Relaxed structures from a DFT study of H2O adsorbed on Si-terminated tetragonal MoSi2(112)

They can include metastable forms and reference structures, such as a clean host or a free molecule. Learned potentials proposed many of the starting structures, and made any amorphous part.

A slab (H2Mo24OSi60), relaxed in rev-vdW-DF2 with the first 48 atoms held:
87
Lattice="12.8556 0 0 -3.222 9.6417 0 0 0 25" pbc="T T F"
Si 3.178 3.18 6
Si 9.606 3.18 6
Si -0.039 6.394 6
Si 6.389 6.394 6
Si 3.172 9.608 6
Si 9.6 9.608 6
Si 5.609 2.397 6.673
Si 12.036 2.397 6.673
Si 2.392 5.611 6.673
Si 8.82 5.611 6.673
Si -0.825 8.825 6.673
Si 5.603 8.825 6.673
Mo 1.581 1.583 7.321
Mo 8.009 1.583 7.321
Mo 4.793 4.797 7.321
Mo 11.22 4.797 7.321
Mo 1.576 8.011 7.321
Mo 8.004 8.011 7.321
Si 3.982 0.769 7.968
Si 10.41 0.769 7.968
Si 0.765 3.983 7.968
Si 7.193 3.983 7.968
Si 3.977 7.197 7.968
Si 10.404 7.197 7.968
Si 3.196 3.199 8.641
Si 9.624 3.199 8.641
Si -0.02 6.413 8.641
Si 6.407 6.413 8.641
Si 3.191 9.627 8.641
Si 9.619 9.627 8.641
Mo 5.597 2.385 9.289
Mo 12.024 2.385 9.289
Mo 2.38 5.599 9.289
Mo 8.808 5.599 9.289
Mo -0.836 8.813 9.289
Mo 5.591 8.813 9.289
Si 1.57 1.571 9.937
Si 7.997 1.571 9.937
Si 4.781 4.785 9.937
Si 11.209 4.785 9.937
Si 1.564 7.999 9.937
Si 7.992 7.999 9.937
Si 4 0.787 10.609
Si 10.428 0.787 10.609
Si 0.784 4.001 10.609
Si 7.212 4.001 10.609
Si 3.995 7.215 10.609
Si 10.423 7.215 10.609
Mo 3.189 3.189 11.264
Mo 9.617 3.186 11.261
Mo -0.028 6.404 11.261
Mo 6.399 6.402 11.264
Mo 3.186 9.619 11.276
Mo 9.61 9.616 11.262
Si 5.599 2.417 11.824
Si 8.824 5.62 11.846
Si -0.831 8.83 11.85
Si 12.036 2.403 11.851
Si 2.392 5.616 11.853
Si 5.605 8.824 11.851
Si 1.587 1.566 12.73
Si 8.041 1.571 12.696
Si 4.802 4.78 12.738
Si 11.229 4.781 12.734
Si 1.582 7.992 12.719
Si 8.016 7.993 12.727
Mo 4.022 0.808 13.171
Mo 10.451 0.808 13.17
Mo 0.807 4.022 13.166
Mo 7.239 4.016 13.171
Mo -2.409 7.235 13.175
Mo 4.021 7.233 13.175
Si 3.216 3.141 13.857
Si 9.649 3.145 13.862
Si 6.432 6.348 13.864
Si 0.008 6.36 13.858
Si 3.205 9.547 13.867
Si 9.643 9.578 13.861
Si 5.921 2.222 14.293
Si -0.604 2.304 14.329
Si 2.616 5.503 14.336
Si 9.034 5.508 14.316
Si -0.587 8.722 14.322
Si 5.846 8.707 14.325
H 4.618 1.696 16.389
O 5.488 2.153 16.365
H 5.328 3.073 16.662

A slab (H2Mo24OSi60), relaxed in rev-vdW-DF2 with the first 48 atoms held:
87
Lattice="12.8556 0 0 -3.222 9.6417 0 0 0 25" pbc="T T F"
Si 3.178 3.18 6
Si 9.606 3.18 6
Si -0.039 6.394 6
Si 6.389 6.394 6
Si 3.172 9.608 6
Si 9.6 9.608 6
Si 5.609 2.397 6.673
Si 12.036 2.397 6.673
Si 2.392 5.611 6.673
Si 8.82 5.611 6.673
Si -0.825 8.825 6.673
Si 5.603 8.825 6.673
Mo 1.581 1.583 7.321
Mo 8.009 1.583 7.321
Mo 4.793 4.797 7.321
Mo 11.22 4.797 7.321
Mo 1.576 8.011 7.321
Mo 8.004 8.011 7.321
Si 3.982 0.769 7.968
Si 10.41 0.769 7.968
Si 0.765 3.983 7.968
Si 7.193 3.983 7.968
Si 3.977 7.197 7.968
Si 10.404 7.197 7.968
Si 3.196 3.199 8.641
Si 9.624 3.199 8.641
Si -0.02 6.413 8.641
Si 6.407 6.413 8.641
Si 3.191 9.627 8.641
Si 9.619 9.627 8.641
Mo 5.597 2.385 9.289
Mo 12.024 2.385 9.289
Mo 2.38 5.599 9.289
Mo 8.808 5.599 9.289
Mo -0.836 8.813 9.289
Mo 5.591 8.813 9.289
Si 1.57 1.571 9.937
Si 7.997 1.571 9.937
Si 4.781 4.785 9.937
Si 11.209 4.785 9.937
Si 1.564 7.999 9.937
Si 7.992 7.999 9.937
Si 4 0.787 10.609
Si 10.428 0.787 10.609
Si 0.784 4.001 10.609
Si 7.212 4.001 10.609
Si 3.995 7.215 10.609
Si 10.423 7.215 10.609
Mo 3.189 3.189 11.261
Mo 9.617 3.189 11.261
Mo -0.028 6.404 11.262
Mo 6.4 6.403 11.259
Mo 3.183 9.618 11.26
Mo 9.611 9.617 11.262
Si 2.392 5.618 11.85
Si 5.609 2.404 11.855
Si 12.037 2.404 11.85
Si 8.819 5.615 11.852
Si -0.825 8.832 11.85
Si 5.602 8.831 11.851
Si 1.591 1.572 12.734
Si 8.021 1.57 12.731
Si 4.806 4.786 12.727
Si 11.229 4.786 12.734
Si 1.586 7.999 12.731
Si 8.014 7.996 12.725
Mo 4.026 0.809 13.168
Mo 10.452 0.807 13.168
Mo 0.808 4.023 13.166
Mo 7.236 4.023 13.168
Mo -2.409 7.237 13.166
Mo 4.02 7.237 13.163
Si 3.224 3.15 13.858
Si 9.651 3.157 13.857
Si 0.005 6.365 13.859
Si 6.423 6.356 13.882
Si 3.221 9.574 13.855
Si 9.641 9.58 13.858
Si -0.612 2.309 14.326
Si 5.834 2.282 14.335
Si 2.613 5.515 14.325
Si 9.014 5.534 14.331
Si -0.618 8.735 14.326
Si 5.835 8.71 14.325
H 5.928 4.55 16.086
O 5.766 5.426 16.493
H 6.521 5.558 17.091

A slab (H2Mo24OSi60), relaxed in rev-vdW-DF2 with the first 48 atoms held:
87
Lattice="12.8556 0 0 -3.222 9.6417 0 0 0 25" pbc="T T F"
Si 3.178 3.18 6
Si 9.606 3.18 6
Si -0.039 6.394 6
Si 6.389 6.394 6
Si 3.172 9.608 6
Si 9.6 9.608 6
Si 5.609 2.397 6.673
Si 12.036 2.397 6.673
Si 2.392 5.611 6.673
Si 8.82 5.611 6.673
Si -0.825 8.825 6.673
Si 5.603 8.825 6.673
Mo 1.581 1.583 7.321
Mo 8.009 1.583 7.321
Mo 4.793 4.797 7.321
Mo 11.22 4.797 7.321
Mo 1.576 8.011 7.321
Mo 8.004 8.011 7.321
Si 3.982 0.769 7.968
Si 10.41 0.769 7.968
Si 0.765 3.983 7.968
Si 7.193 3.983 7.968
Si 3.977 7.197 7.968
Si 10.404 7.197 7.968
Si 3.196 3.199 8.641
Si 9.624 3.199 8.641
Si -0.02 6.413 8.641
Si 6.407 6.413 8.641
Si 3.191 9.627 8.641
Si 9.619 9.627 8.641
Mo 5.597 2.385 9.289
Mo 12.024 2.385 9.289
Mo 2.38 5.599 9.289
Mo 8.808 5.599 9.289
Mo -0.836 8.813 9.289
Mo 5.591 8.813 9.289
Si 1.57 1.571 9.937
Si 7.997 1.571 9.937
Si 4.781 4.785 9.937
Si 11.209 4.785 9.937
Si 1.564 7.999 9.937
Si 7.992 7.999 9.937
Si 4 0.787 10.609
Si 10.428 0.787 10.609
Si 0.784 4.001 10.609
Si 7.212 4.001 10.609
Si 3.995 7.215 10.609
Si 10.423 7.215 10.609
Mo 3.187 3.188 11.263
Mo 9.616 3.19 11.261
Mo -0.026 6.406 11.272
Mo 6.398 6.402 11.262
Mo 3.183 9.614 11.261
Mo 9.612 9.617 11.266
Si 5.612 2.405 11.847
Si 8.813 5.615 11.849
Si -0.827 8.839 11.821
Si 12.034 2.403 11.852
Si 2.394 5.612 11.852
Si 5.602 8.831 11.851
Si 1.59 1.572 12.734
Si 8.017 1.567 12.736
Si 4.802 4.781 12.731
Si 11.228 4.781 12.722
Si 1.6 8.003 12.708
Si 8.01 7.995 12.731
Mo 4.024 0.804 13.173
Mo 10.453 0.808 13.168
Mo 0.808 4.021 13.173
Mo 7.235 4.021 13.176
Mo -2.413 7.235 13.169
Mo 4.016 7.236 13.17
Si 3.219 3.142 13.863
Si 9.652 3.147 13.858
Si -0.004 6.36 13.857
Si 6.431 6.366 13.859
Si 3.215 9.578 13.861
Si 9.645 9.576 13.858
Si -0.6 2.297 14.331
Si 5.81 2.303 14.319
Si 2.616 5.507 14.331
Si 9.055 5.508 14.323
Si -0.596 8.708 14.305
Si 5.815 8.733 14.331
H -1.785 7.792 16.339
O -1.073 8.47 16.396
H -0.326 8.05 16.868

A slab (H2Mo24OSi60), relaxed in rev-vdW-DF2 with the first 48 atoms held:
87
Lattice="12.8556 0 0 -3.222 9.6417 0 0 0 25" pbc="T T F"
Si 3.178 3.18 6
Si 9.606 3.18 6
Si -0.039 6.394 6
Si 6.389 6.394 6
Si 3.172 9.608 6
Si 9.6 9.608 6
Si 5.609 2.397 6.673
Si 12.036 2.397 6.673
Si 2.392 5.611 6.673
Si 8.82 5.611 6.673
Si -0.825 8.825 6.673
Si 5.603 8.825 6.673
Mo 1.581 1.583 7.321
Mo 8.009 1.583 7.321
Mo 4.793 4.797 7.321
Mo 11.22 4.797 7.321
Mo 1.576 8.011 7.321
Mo 8.004 8.011 7.321
Si 3.982 0.769 7.968
Si 10.41 0.769 7.968
Si 0.765 3.983 7.968
Si 7.193 3.983 7.968
Si 3.977 7.197 7.968
Si 10.404 7.197 7.968
Si 3.196 3.199 8.641
Si 9.624 3.199 8.641
Si -0.02 6.413 8.641
Si 6.407 6.413 8.641
Si 3.191 9.627 8.641
Si 9.619 9.627 8.641
Mo 5.597 2.385 9.289
Mo 12.024 2.385 9.289
Mo 2.38 5.599 9.289
Mo 8.808 5.599 9.289
Mo -0.836 8.813 9.289
Mo 5.591 8.813 9.289
Si 1.57 1.571 9.937
Si 7.997 1.571 9.937
Si 4.781 4.785 9.937
Si 11.209 4.785 9.937
Si 1.564 7.999 9.937
Si 7.992 7.999 9.937
Si 4 0.787 10.609
Si 10.428 0.787 10.609
Si 0.784 4.001 10.609
Si 7.212 4.001 10.609
Si 3.995 7.215 10.609
Si 10.423 7.215 10.609
Mo 3.19 3.192 11.272
Mo 9.615 3.188 11.262
Mo -0.027 6.403 11.266
Mo 6.4 6.4 11.261
Mo 3.182 9.617 11.263
Mo 9.611 9.617 11.261
Si 12.03 2.401 11.849
Si 2.39 5.625 11.82
Si 5.607 8.834 11.847
Si 5.611 2.398 11.852
Si 8.819 5.617 11.851
Si -0.826 8.831 11.852
Si 1.589 1.567 12.722
Si 8.018 1.567 12.731
Si 4.816 4.789 12.71
Si 11.227 4.782 12.731
Si 1.585 8 12.734
Si 8.012 7.995 12.735
Mo 4.025 0.807 13.172
Mo 10.451 0.807 13.176
Mo 0.805 4.021 13.17
Mo 7.233 4.022 13.17
Mo -2.408 7.236 13.168
Mo 4.019 7.231 13.172
Si 3.214 3.147 13.857
Si 9.648 3.152 13.859
Si 0.005 6.362 13.86
Si 6.432 6.364 13.861
Si 3.213 9.57 13.863
Si 9.646 9.575 13.858
Si -0.584 2.294 14.323
Si 5.832 2.294 14.331
Si 2.618 5.499 14.302
Si 9.032 5.519 14.331
Si -0.605 8.724 14.332
Si 5.805 8.731 14.319
H 1.517 4.562 16.386
O 2.195 5.276 16.399
H 2.975 4.914 16.864

A slab (H2Mo24OSi60), relaxed in rev-vdW-DF2 with the first 48 atoms held:
87
Lattice="12.8556 0 0 -3.222 9.6417 0 0 0 25" pbc="T T F"
Si 3.178 3.18 6
Si 9.606 3.18 6
Si -0.039 6.394 6
Si 6.389 6.394 6
Si 3.172 9.608 6
Si 9.6 9.608 6
Si 5.609 2.397 6.673
Si 12.036 2.397 6.673
Si 2.392 5.611 6.673
Si 8.82 5.611 6.673
Si -0.825 8.825 6.673
Si 5.603 8.825 6.673
Mo 1.581 1.583 7.321
Mo 8.009 1.583 7.321
Mo 4.793 4.797 7.321
Mo 11.22 4.797 7.321
Mo 1.576 8.011 7.321
Mo 8.004 8.011 7.321
Si 3.982 0.769 7.968
Si 10.41 0.769 7.968
Si 0.765 3.983 7.968
Si 7.193 3.983 7.968
Si 3.977 7.197 7.968
Si 10.404 7.197 7.968
Si 3.196 3.199 8.641
Si 9.624 3.199 8.641
Si -0.02 6.413 8.641
Si 6.407 6.413 8.641
Si 3.191 9.627 8.641
Si 9.619 9.627 8.641
Mo 5.597 2.385 9.289
Mo 12.024 2.385 9.289
Mo 2.38 5.599 9.289
Mo 8.808 5.599 9.289
Mo -0.836 8.813 9.289
Mo 5.591 8.813 9.289
Si 1.57 1.571 9.937
Si 7.997 1.571 9.937
Si 4.781 4.785 9.937
Si 11.209 4.785 9.937
Si 1.564 7.999 9.937
Si 7.992 7.999 9.937
Si 4 0.787 10.609
Si 10.428 0.787 10.609
Si 0.784 4.001 10.609
Si 7.212 4.001 10.609
Si 3.995 7.215 10.609
Si 10.423 7.215 10.609
Mo 3.19 3.192 11.272
Mo 9.615 3.188 11.262
Mo -0.027 6.403 11.266
Mo 6.4 6.4 11.261
Mo 3.182 9.617 11.263
Mo 9.611 9.618 11.261
Si 12.03 2.401 11.849
Si 2.39 5.625 11.82
Si 5.607 8.834 11.847
Si 5.611 2.398 11.852
Si 8.819 5.617 11.851
Si -0.826 8.831 11.852
Si 1.589 1.567 12.722
Si 8.018 1.567 12.731
Si 4.816 4.789 12.71
Si 11.227 4.782 12.731
Si 1.585 8 12.734
Si 8.012 7.995 12.735
Mo 4.025 0.807 13.173
Mo 10.451 0.807 13.176
Mo 0.805 4.021 13.17
Mo 7.233 4.022 13.17
Mo -2.408 7.236 13.168
Mo 4.019 7.231 13.172
Si 3.214 3.147 13.857
Si 9.648 3.152 13.859
Si 0.006 6.362 13.86
Si 6.432 6.364 13.861
Si 3.213 9.57 13.863
Si 9.646 9.575 13.858
Si -0.584 2.294 14.323
Si 5.831 2.294 14.331
Si 2.617 5.5 14.302
Si 9.032 5.519 14.331
Si -0.605 8.725 14.332
Si 5.804 8.731 14.319
H 1.525 4.565 16.394
O 2.198 5.283 16.399
H 2.982 4.93 16.866
